Relaxed structures: Pnma Ni2Ge(001) on Fm-3m Cu(100)

2 cells of Ni2Ge(001) on 6 of Cu(100), with [100] along [011]; the film is strained by +0.0% and −0.1% in the plane and +0.3% along its normal. The learned potential PET-MAD placed the film on the substrate, for up to three pairs of terminations. DFT then relaxed up to 6 Å on each side of the interface, with the rest of the substrate held and the rest of the film rigid, and the same atoms of each slab alone.

The interface (42 Cu, 16 Ge and 32 Ni atoms), relaxed in r2SCAN+rVV10:
90
Lattice="5.0479 0 0 0 7.5718 0 0 0 38.4" pbc="T T F"
Cu 0 2.523 6.508
Cu 2.524 2.523 6.508
Cu 0 5.047 6.508
Cu 2.524 5.047 6.508
Cu 0 7.57 6.508
Cu 2.524 7.57 6.508
Cu 1.261 1.261 8.226
Cu 3.785 1.261 8.226
Cu 1.261 3.784 8.226
Cu 3.785 3.784 8.226
Cu 1.261 6.308 8.226
Cu 3.785 6.308 8.226
Cu 0.001 0.001 10.003
Cu 2.525 0.001 10.003
Cu 0.001 2.525 10.003
Cu 2.525 2.525 10.003
Cu 0.001 5.049 10.003
Cu 2.525 5.049 10.003
Cu 1.262 1.262 11.757
Cu 3.786 1.262 11.757
Cu 1.262 3.786 11.757
Cu 3.786 3.786 11.757
Cu 1.262 6.31 11.757
Cu 3.786 6.31 11.757
Cu 2.525 2.551 13.526
Cu 5.044 2.551 13.525
Cu 2.523 5.047 13.543
Cu 5.046 5.047 13.538
Cu 2.525 7.543 13.526
Cu 5.044 7.543 13.525
Cu 1.255 1.26 15.203
Cu 3.789 1.26 15.226
Cu 1.25 3.828 15.341
Cu 1.252 6.265 15.341
Cu 3.789 3.829 15.354
Cu 3.791 6.264 15.354
Cu 2.507 0.033 16.944
Cu 2.505 2.487 16.943
Cu 0.012 0.055 16.985
Cu 0.011 2.465 16.983
Cu 2.51 5.045 17.245
Cu 0.007 5.045 17.325
Ni 3.791 3.347 18.769
Ni 3.792 6.74 18.768
Ni 1.235 3.332 18.878
Ni 1.236 6.756 18.877
Ge 2.487 1.258 19.162
Ni 4.999 1.257 19.492
Ge 2.528 5.043 19.876
Ni 4.959 5.043 20.006
Ni 2.707 2.914 20.919
Ni 2.707 7.172 20.919
Ge 0.067 3.029 21.098
Ge 0.067 7.057 21.098
Ni 1.348 5.042 21.996
Ni 1.279 1.256 22.07
Ni 3.861 5.042 22.353
Ni 3.869 1.256 22.497
Ge 2.578 3.166 23.211
Ge 2.577 6.926 23.211
Ni 0.194 3.166 23.526
Ni 0.193 6.909 23.526
Ni 1.976 1.264 24.432
Ni 1.976 5.05 24.432
Ge 4.699 1.249 24.822
Ge 4.699 5.035 24.822
Ni 3.401 3.154 25.496
Ni 3.401 6.94 25.496
Ni 0.876 3.154 26.102
Ni 0.876 6.939 26.102
Ge 2.174 1.249 26.779
Ge 2.174 5.035 26.779
Ni 4.492 1.256 27.146
Ni 4.492 5.042 27.146
Ni 2.772 3.143 28.05
Ni 2.772 6.929 28.05
Ge 0.068 3.147 28.418
Ge 0.068 6.933 28.418
Ni 1.355 1.252 29.083
Ni 1.355 5.038 29.083
Ni 3.893 1.253 29.598
Ni 3.893 5.039 29.598
Ge 2.716 3.145 30.453
Ge 2.716 6.931 30.453
Ni 0.328 3.146 30.778
Ni 0.328 6.931 30.778
Ni 1.974 1.252 31.512
Ni 1.974 5.038 31.512
Ge 4.554 1.253 31.959
Ge 4.554 5.038 31.959

The strained slab of Pnma Ni2Ge(001) alone (16 Ge and 32 Ni atoms), relaxed in r2SCAN+rVV10:
48
Lattice="5.0479 0 0 0 7.5718 0 0 0 26.88" pbc="T T F"
Ni 3.541 3.145 6.807
Ni 3.542 6.935 6.808
Ni 0.878 3.147 7.192
Ni 0.878 6.933 7.192
Ge 2.218 1.254 7.394
Ge 2.219 5.04 7.381
Ni 4.526 1.254 8.049
Ni 4.522 5.04 8.047
Ni 2.712 3.151 9.021
Ni 2.711 6.929 9.021
Ge 0.028 3.148 9.346
Ge 0.028 6.931 9.345
Ni 1.331 1.253 10.056
Ni 1.329 5.039 10.06
Ni 3.863 1.252 10.591
Ni 3.863 5.038 10.592
Ge 2.545 3.148 11.315
Ge 2.545 6.935 11.315
Ni 0.204 3.139 11.704
Ni 0.204 6.926 11.704
Ni 1.922 1.259 12.551
Ni 1.922 5.045 12.551
Ge 4.645 1.244 12.941
Ge 4.645 5.03 12.941
Ni 3.346 3.149 13.616
Ni 3.346 6.935 13.616
Ni 0.822 3.148 14.222
Ni 0.822 6.934 14.222
Ge 2.119 1.244 14.898
Ge 2.119 5.03 14.898
Ni 4.438 1.25 15.265
Ni 4.438 5.036 15.265
Ni 2.718 3.137 16.169
Ni 2.718 6.923 16.169
Ge 0.013 3.142 16.537
Ge 0.013 6.928 16.537
Ni 1.3 1.247 17.203
Ni 1.3 5.033 17.203
Ni 3.838 1.248 17.718
Ni 3.838 5.034 17.718
Ge 2.662 3.14 18.573
Ge 2.662 6.925 18.573
Ni 0.273 3.14 18.897
Ni 0.273 6.926 18.897
Ni 1.919 1.247 19.632
Ni 1.919 5.033 19.632
Ge 4.5 1.247 20.079
Ge 4.5 5.033 20.079

The interface (42 Cu, 16 Ge and 32 Ni atoms), relaxed in r2SCAN+rVV10:
90
Lattice="5.0479 0 0 0 7.5718 0 0 0 38.4" pbc="T T F"
Cu 0 2.523 6.524
Cu 2.524 2.523 6.524
Cu 0 5.047 6.524
Cu 2.524 5.047 6.524
Cu 0 7.57 6.524
Cu 2.524 7.57 6.524
Cu 1.261 1.261 8.242
Cu 3.785 1.261 8.242
Cu 1.261 3.784 8.242
Cu 3.785 3.784 8.242
Cu 1.261 6.308 8.242
Cu 3.785 6.308 8.242
Cu 0.001 0.001 10.02
Cu 2.525 0.001 10.02
Cu 0.001 2.525 10.02
Cu 2.525 2.525 10.02
Cu 0.001 5.049 10.02
Cu 2.525 5.049 10.02
Cu 1.262 1.262 11.774
Cu 3.786 1.262 11.774
Cu 1.262 3.786 11.774
Cu 3.786 3.786 11.774
Cu 1.262 6.31 11.774
Cu 3.786 6.31 11.774
Cu 2.524 2.545 13.55
Cu 5.045 2.547 13.539
Cu 2.524 7.55 13.549
Cu 5.046 7.548 13.539
Cu 2.525 5.048 13.558
Cu 5.042 5.048 13.551
Cu 1.246 1.26 15.248
Cu 3.797 1.261 15.255
Cu 1.248 3.821 15.352
Cu 3.793 3.816 15.365
Cu 1.248 6.275 15.354
Cu 3.793 6.28 15.367
Cu 2.521 0.061 16.988
Cu 2.52 2.464 16.983
Cu 5.044 0.06 17.064
Cu 5.044 2.462 17.06
Cu 2.51 5.046 17.223
Cu 5.03 5.045 17.269
Ni 3.724 3.487 18.767
Ni 3.725 6.598 18.768
Ge 1.339 3.223 18.963
Ge 1.338 6.858 18.962
Ni 0.034 1.255 19.605
Ni 0.164 5.041 19.914
Ni 2.578 1.255 19.95
Ni 2.607 5.041 20.354
Ge 3.897 3.088 21.007
Ge 3.897 6.993 21.008
Ni 1.238 3.101 21.344
Ni 1.238 6.979 21.344
Ni 4.604 1.254 22.232
Ni 4.498 5.04 22.253
Ge 1.877 1.254 22.583
Ge 1.781 5.04 22.607
Ni 3.103 3.135 23.296
Ni 3.103 6.943 23.296
Ni 0.586 3.15 23.892
Ni 0.586 6.928 23.892
Ge 4.337 1.258 24.574
Ge 4.337 5.044 24.574
Ni 2.014 1.243 24.964
Ni 2.014 5.029 24.964
Ni 3.73 3.157 25.821
Ni 3.73 6.942 25.821
Ge 1.405 3.142 26.211
Ge 1.405 6.928 26.211
Ni 0.106 1.261 26.885
Ni 0.106 5.047 26.885
Ni 2.647 1.257 27.434
Ni 2.647 5.043 27.434
Ge 3.908 3.15 28.202
Ge 3.908 6.936 28.202
Ni 1.197 3.152 28.525
Ni 1.197 6.938 28.525
Ni 4.522 1.257 29.431
Ni 4.522 5.043 29.431
Ge 1.873 1.258 29.723
Ge 1.873 5.044 29.723
Ni 3.152 3.152 30.661
Ni 3.152 6.938 30.661
Ni 0.596 3.152 30.964
Ni 0.596 6.938 30.964
Ge 4.417 1.259 31.845
Ge 4.417 5.045 31.845
Ni 1.974 1.258 31.948
Ni 1.974 5.044 31.948

The strained slab of Pnma Ni2Ge(001) alone (16 Ge and 32 Ni atoms), relaxed in r2SCAN+rVV10:
48
Lattice="5.0479 0 0 0 7.5718 0 0 0 26.88" pbc="T T F"
Ni 3.719 3.144 6.871
Ni 3.719 6.929 6.871
Ge 1.299 3.144 6.99
Ge 1.299 6.93 6.99
Ni 0.048 1.251 7.841
Ni 0.049 5.037 7.841
Ni 2.538 1.251 8.158
Ni 2.539 5.037 8.161
Ge 3.854 3.143 9.096
Ge 3.854 6.93 9.096
Ni 1.204 3.143 9.413
Ni 1.204 6.93 9.413
Ni 4.54 1.251 10.291
Ni 4.54 5.037 10.291
Ge 1.825 1.25 10.639
Ge 1.824 5.036 10.639
Ni 3.087 3.142 11.355
Ni 3.087 6.928 11.355
Ni 0.571 3.143 11.948
Ni 0.571 6.928 11.948
Ge 4.329 1.255 12.626
Ge 4.329 5.041 12.626
Ni 2.007 1.24 13.016
Ni 2.007 5.026 13.016
Ni 3.722 3.153 13.873
Ni 3.722 6.939 13.873
Ge 1.397 3.138 14.263
Ge 1.397 6.924 14.263
Ni 0.099 1.257 14.938
Ni 0.099 5.043 14.938
Ni 2.64 1.253 15.487
Ni 2.64 5.039 15.487
Ge 3.901 3.146 16.255
Ge 3.901 6.932 16.255
Ni 1.19 3.148 16.578
Ni 1.19 6.934 16.578
Ni 4.515 1.254 17.483
Ni 4.515 5.04 17.483
Ge 1.866 1.255 17.775
Ge 1.866 5.041 17.775
Ni 3.144 3.148 18.713
Ni 3.144 6.934 18.713
Ni 0.589 3.148 19.016
Ni 0.589 6.934 19.016
Ge 4.409 1.255 19.897
Ge 4.409 5.041 19.897
Ni 1.967 1.254 20
Ni 1.967 5.04 20

The interface (42 Cu, 16 Ge and 32 Ni atoms), relaxed in r2SCAN+rVV10:
90
Lattice="5.0479 0 0 0 7.5718 0 0 0 40.32" pbc="T T F"
Cu 0 2.523 7.447
Cu 2.524 2.523 7.447
Cu 0 5.047 7.447
Cu 2.524 5.047 7.447
Cu 0 7.57 7.447
Cu 2.524 7.57 7.447
Cu 1.261 1.261 9.165
Cu 3.785 1.261 9.165
Cu 1.261 3.784 9.165
Cu 3.785 3.784 9.165
Cu 1.261 6.308 9.165
Cu 3.785 6.308 9.165
Cu 0.001 0.001 10.943
Cu 2.525 0.001 10.943
Cu 0.001 2.525 10.943
Cu 2.525 2.525 10.943
Cu 0.001 5.049 10.943
Cu 2.525 5.049 10.943
Cu 1.262 1.262 12.697
Cu 3.786 1.262 12.697
Cu 1.262 3.786 12.697
Cu 3.786 3.786 12.697
Cu 1.262 6.31 12.697
Cu 3.786 6.31 12.697
Cu 2.526 0.02 14.468
Cu 5.042 0.027 14.474
Cu 0.001 2.524 14.486
Cu 2.525 2.524 14.471
Cu 2.526 5.028 14.468
Cu 5.042 5.021 14.474
Cu 1.254 6.309 16.162
Cu 3.78 6.309 16.186
Cu 1.274 1.306 16.282
Cu 3.776 1.308 16.29
Cu 1.273 3.742 16.283
Cu 3.775 3.74 16.292
Cu 0.026 5.079 17.918
Cu 0.027 7.54 17.916
Cu 2.475 5.113 17.955
Cu 2.476 7.508 17.951
Cu 0.048 2.522 18.21
Cu 2.496 2.523 18.284
Ge 3.78 0.771 19.724
Ge 3.779 4.269 19.723
Ni 1.255 0.726 19.974
Ni 1.254 4.313 19.974
Ni 2.987 6.305 20.686
Ni 2.944 2.52 20.956
Ge 0.701 6.306 21.158
Ge 0.626 2.52 21.309
Ni 4.451 0.582 21.954
Ni 4.451 4.457 21.954
Ni 1.922 0.631 22.529
Ni 1.921 4.409 22.529
Ge 3.212 6.305 23.126
Ge 3.216 2.52 23.264
Ni 0.494 2.52 23.636
Ni 0.508 6.306 23.558
Ni 3.798 0.593 24.462
Ni 3.798 4.446 24.462
Ge 1.081 0.611 24.844
Ge 1.081 4.429 24.844
Ni 2.373 2.519 25.527
Ni 2.373 6.305 25.527
Ni 4.897 2.519 26.131
Ni 4.897 6.305 26.131
Ge 3.597 0.637 26.807
Ge 3.597 4.423 26.807
Ni 1.274 0.621 27.197
Ni 1.274 4.407 27.197
Ni 2.99 2.535 28.054
Ni 2.99 6.321 28.054
Ge 0.652 2.519 28.434
Ge 0.652 6.305 28.434
Ni 4.387 0.633 29.15
Ni 4.387 4.419 29.15
Ni 1.853 0.633 29.706
Ni 1.853 4.419 29.706
Ge 3.162 2.525 30.395
Ge 3.162 6.311 30.395
Ni 0.443 2.525 30.731
Ni 0.443 6.311 30.731
Ni 3.725 0.632 31.689
Ni 3.725 4.418 31.689
Ge 0.977 0.633 32.352
Ge 0.977 4.419 32.352
Ni 2.293 2.526 32.532
Ni 2.293 6.312 32.532
Ni 4.694 2.527 32.951
Ni 4.694 6.313 32.951

The strained slab of Pnma Ni2Ge(001) alone (16 Ge and 32 Ni atoms), relaxed in r2SCAN+rVV10:
48
Lattice="5.0479 0 0 0 7.5718 0 0 0 26.88" pbc="T T F"
Ge 3.736 0.628 6.768
Ge 3.736 4.414 6.769
Ni 1.341 0.628 7.249
Ni 1.341 4.414 7.249
Ni 2.959 2.521 8.001
Ni 2.959 6.307 8.001
Ge 0.589 2.521 8.297
Ge 0.59 6.307 8.298
Ni 4.431 0.629 9.098
Ni 4.431 4.415 9.098
Ni 1.928 0.628 9.685
Ni 1.928 4.414 9.685
Ge 3.217 2.521 10.341
Ge 3.217 6.307 10.341
Ni 0.516 2.521 10.694
Ni 0.517 6.307 10.694
Ni 3.819 0.628 11.605
Ni 3.819 4.414 11.605
Ge 1.089 0.628 11.972
Ge 1.089 4.414 11.972
Ni 2.392 2.52 12.657
Ni 2.392 6.306 12.657
Ni 4.915 2.521 13.262
Ni 4.915 6.306 13.262
Ge 3.616 0.638 13.938
Ge 3.616 4.424 13.938
Ni 1.293 0.623 14.327
Ni 1.293 4.409 14.327
Ni 3.009 2.536 15.184
Ni 3.009 6.322 15.184
Ge 0.671 2.521 15.564
Ge 0.671 6.307 15.564
Ni 4.405 0.634 16.28
Ni 4.405 4.42 16.28
Ni 1.871 0.634 16.837
Ni 1.871 4.42 16.837
Ge 3.181 2.526 17.526
Ge 3.181 6.312 17.526
Ni 0.462 2.527 17.861
Ni 0.462 6.312 17.861
Ni 3.744 0.633 18.82
Ni 3.744 4.419 18.82
Ge 0.996 0.634 19.482
Ge 0.996 4.42 19.482
Ni 2.312 2.527 19.663
Ni 2.312 6.313 19.663
Ni 4.712 2.528 20.082
Ni 4.712 6.314 20.082
